Relaxed crystal structures

Ba3FeTiN4 (P-42m), relaxed in r2SCAN:
{"group": "P-42m", "cell": {"a": 6.233, "c": 5.235}, "sites": [["Ba", "1a", 0, 0, 0], ["Ba", "2f", 0.5, 0, 0.5], ["Fe", "1b", 0.5, 0.5, 0.5], ["Ti", "1d", 0.5, 0.5, 0], ["N", "4n", 0.3351, 0.3351, 0.2465]]}

Ba3FeTiN4 (Pnna), relaxed in r2SCAN:
{"group": "Pnna", "cell": {"a": 6.318, "b": 10.368, "c": 10.114}, "sites": [["Ba", "4c", 0.25, 0, 0.6005], ["Ba", "8e", 0.1192, 0.3384, 0.5785], ["Ti", "4c", 0.25, 0, 0.2651], ["Fe", "4d", 0.1566, 0.25, 0.25], ["N", "8e", 0.351, 0.1406, 0.3717], ["N", "8e", 0.0236, 0.0872, 0.1683]]}

Ba3FeTiN4 (P4/nmm), relaxed in r2SCAN:
{"group": "P4/nmm", "origin": 2, "cell": {"a": 4.025, "c": 21.193}, "sites": [["N", "2a", 0.75, 0.25, 0], ["Ti", "2c", 0.25, 0.25, 0.0298], ["N", "2c", 0.25, 0.25, 0.1151], ["Ba", "2c", 0.25, 0.25, 0.8761], ["Ba", "2c", 0.25, 0.25, 0.2515], ["Fe", "2c", 0.25, 0.25, 0.656], ["N", "2c", 0.25, 0.25, 0.7388], ["N", "2c", 0.25, 0.25, 0.573], ["Ba", "2c", 0.25, 0.25, 0.4362]]}

Ba2FeN2 (I4/mmm), relaxed in r2SCAN:
{"group": "I4/mmm", "cell": {"a": 4.085, "c": 13.068}, "sites": [["Fe", "2a", 0, 0, 0], ["N", "4e", 0, 0, 0.1344], ["Ba", "4e", 0, 0, 0.3525]]}

Ba3FeTiN4 (P21/m), relaxed in r2SCAN:
{"group": "P2_1/m", "cell": {"a": 8.065, "b": 5.921, "c": 7.624, "beta": 90.95}, "sites": [["N", "2a", 0, 0, 0], ["Ti", "2e", 0.1123, 0.25, 0.0976], ["N", "2e", 0.1624, 0.25, 0.3598], ["N", "2e", 0.3419, 0.25, 0.0299], ["Fe", "2e", 0.387, 0.25, 0.2722], ["N", "2e", 0.5981, 0.25, 0.3708], ["Ba", "2e", 0.3784, 0.25, 0.6611], ["Ba", "2e", 0.6964, 0.25, 0.0339], ["Ba", "2e", 0.8684, 0.25, 0.5783]]}

Ba3FeTiN4 (C2/m), relaxed in r2SCAN:
{"group": "C2/m", "cell": {"a": 11.959, "b": 5.851, "c": 10.484, "beta": 92.9}, "sites": [["Fe", "4i", 0.059, 0, 0.0931], ["N", "4i", 0.0995, 0, 0.924], ["N", "4i", 0.1446, 0, 0.247], ["Ti", "4i", 0.2599, 0, 0.386], ["N", "4i", 0.4, 0, 0.3125], ["N", "4f", 0.25, 0.25, 0.5], ["Ba", "4i", 0.6655, 0, 0.9221], ["Ba", "4i", 0.6119, 0, 0.3128], ["Ba", "4i", 0.9141, 0, 0.3395]]}

Ba3FeTiN4 (C2/m), relaxed in r2SCAN:
{"group": "C2/m", "cell": {"a": 11.369, "b": 5.819, "c": 12.965, "beta": 123.44}, "sites": [["Fe", "4i", 0.1044, 0, 0.0975], ["N", "4i", 0.08, 0, 0.9423], ["N", "4i", 0.287, 0, 0.2403], ["Ti", "4i", 0.4751, 0, 0.3848], ["N", "4i", 0.6149, 0, 0.3484], ["N", "4h", 0, 0.2653, 0.5], ["Ba", "4i", 0.3879, 0, 0.0897], ["Ba", "4i", 0.7972, 0, 0.2927], ["Ba", "4i", 0.1663, 0, 0.3871]]}

Ba2FeN2 (C2/m), relaxed in r2SCAN:
{"group": "C2/m", "cell": {"a": 11.957, "b": 5.697, "c": 7.747, "beta": 126.7}, "sites": [["Fe", "4i", 0.1246, 0, 0.1305], ["N", "4i", 0.3074, 0, 0.3825], ["N", "4i", 0.0176, 0, 0.83], ["Ba", "4i", 0.5603, 0, 0.7943], ["Ba", "4i", 0.8148, 0, 0.4103]]}

Ba3FeTiN4 (Cmce), relaxed in r2SCAN:
{"group": "Cmce", "cell": {"a": 5.851, "b": 11.68, "c": 20.882}, "sites": [["Fe", "8f", 0, 0.0576, 0.0451], ["N", "8f", 0, 0.1023, 0.9596], ["N", "8f", 0, 0.146, 0.1198], ["Ti", "8f", 0, 0.2368, 0.1965], ["N", "8f", 0, 0.3942, 0.1734], ["N", "8e", 0.25, 0.1946, 0.25], ["Ba", "8f", 0, 0.3386, 0.0465], ["Ba", "8f", 0, 0.6138, 0.147], ["Ba", "8f", 0, 0.9299, 0.1842]]}

Ba3FeTiN4 (C2/c), relaxed in r2SCAN:
{"group": "C2/c", "cell": {"a": 5.834, "b": 11.671, "c": 20.889, "beta": 92.22}, "sites": [["Fe", "8f", 0.241, 0.3055, 0.0457], ["N", "8f", 0.2473, 0.3541, 0.961], ["N", "8f", 0.2255, 0.3935, 0.1203], ["Ti", "8f", 0.2587, 0.4821, 0.1974], ["N", "8f", 0.2946, 0.6381, 0.1736], ["N", "4e", 0.5, 0.4134, 0.25], ["N", "4e", 0, 0.4649, 0.25], ["Ba", "8f", 0.2529, 0.5852, 0.0468], ["Ba", "8f", 0.2514, 0.8586, 0.1466], ["Ba", "8f", 0.2618, 0.1777, 0.1851]]}

Ba3FeTiN4 (P2/c), relaxed in r2SCAN:
{"group": "P2/n", "cell": {"a": 11.431, "b": 9.864, "c": 6.106, "beta": 95.44}, "sites": [["Fe", "4g", 0.0305, 0.914, 0.135], ["Ti", "4g", 0.0463, 0.6215, 0.57], ["N", "4g", 0.8781, 0.9532, 1.0107], ["N", "4g", 0.8885, 0.5524, 0.5401], ["N", "4g", 0.0581, 0.7889, 0.3832], ["N", "4g", 0.0919, 0.6463, 0.8629], ["Ba", "4g", 0.867, 0.8762, 0.559], ["Ba", "4g", 0.8905, 0.6265, 0.0574], ["Ba", "2f", 0.75, 0.1513, 0.25], ["Ba", "2e", 0.25, 0.6595, 0.25]]}
